Relaxed surfaces of LuLiN4O12 (I-4)

Miller indices refer to the conventional cell with roughly a = 9.6 Å, c = 11.8 Å. A slab's termination, or an adsorbate's site, needn't be the most stable one. Unless it was free, the lattice is the bulk crystal's, which may come from another functional.

A (101) slab (2 Li, 2 Lu, 8 N and 24 O atoms), relaxed in r2SCAN with the first 16 atoms held:
36
Lattice="8.6362 0 0 3.5335 7.8802 0 0 0 27.8345" pbc="T T F"
O 4.611 3.333 11.674
N 5.408 4.29 11.927
O 5.604 4.692 13.06
Li 5.887 3.812 14.776
O 7.826 4.005 14.816
O 9.587 5.275 14.774
O 5.2 1.995 14.935
O 6.846 0.589 15.199
N 5.648 0.96 15.396
N 8.588 4.773 15.377
O 3.656 6.211 15.642
O 4.931 0.186 16.106
O 4.918 4.557 16.294
N 3.906 5.226 16.405
O 8.435 5.115 16.591
Lu 10.205 6.608 16.565
O 2.276 1.242 7.423
O 4.012 2.567 7.458
N 3.053 1.971 8.015
O 6.688 3.814 8.165
O 8.376 2.478 8.417
O 4.669 5.777 8.473
N 7.223 2.795 8.683
Li 0.903 1.034 8.916
N 3.714 6.16 9.221
O 2.909 2.171 9.279
O 3.408 7.34 9.325
Lu 4.744 3.656 9.411
O 6.509 2.128 9.496
O 3.108 5.257 9.864
O 5.95 4.85 10.912
O 3.035 4.958 17.28
O 7.613 0.182 18.007
O 9.62 6.707 18.73
N 10.453 7.648 19.024
O 7.042 0.218 20.119

A (112) slab (3 Li, 3 Lu, 12 N and 36 O atoms), relaxed in r2SCAN with the first 25 atoms held:
54
Lattice="8.6362 0 0 0 13.2766 0 0 0 29.1929" pbc="T T F"
O 2.637 10.141 11.866
N 7.696 5.388 12.134
O 6.497 5.806 12.101
O 3.629 12.033 12.302
N 2.833 11.09 12.604
O 1.669 0.981 12.694
O 8.143 4.764 13.08
O 8.425 1.874 13.315
O 4.908 1.243 13.366
N 0.802 1.251 13.583
O 2.249 11.189 13.729
Lu 3.138 0 14.193
N 4.756 2.186 14.204
Li 7.456 3.319 14.193
O 5.517 3.135 14.263
O 1.052 0.832 14.756
O 3.757 2.088 14.983
O 4.879 12.296 15.365
O 7.739 3.503 16.112
O 2.963 12.445 16.347
N 4.162 12.026 16.38
O 0.096 5.395 16.548
N 7.936 4.452 16.851
O 6.772 7.619 16.941
O 4.61 11.403 17.327
O 6.109 3.506 7.601
O 7.273 5.273 8.147
N 6.293 4.45 8.306
O 5.603 7.951 8.347
O 3.779 9.035 8.802
O 8.572 7.768 9.147
N 4.65 8.228 9.121
O 5.522 4.743 9.306
Lu 6.699 6.58 9.887
N 8.391 8.732 9.945
Li 2.452 9.609 10.037
O 0.544 9.67 10.017
O 4.629 7.643 10.248
O 7.359 8.691 10.674
O 8.417 5.658 11.124
O 4.874 8.492 17.521
O 1.369 7.965 17.734
N 5.894 7.878 17.813
O 7.339 4.551 17.967
Li 3.775 9.87 18.188
Lu 8.235 6.61 18.49
N 1.203 8.826 18.649
O 2.001 9.745 18.825
O 6.117 7.473 18.99
O 0.183 8.699 19.379
O 1.299 5.638 19.61
O 8.033 5.886 20.614
N 0.604 5.443 20.688
O 1.047 4.904 21.655
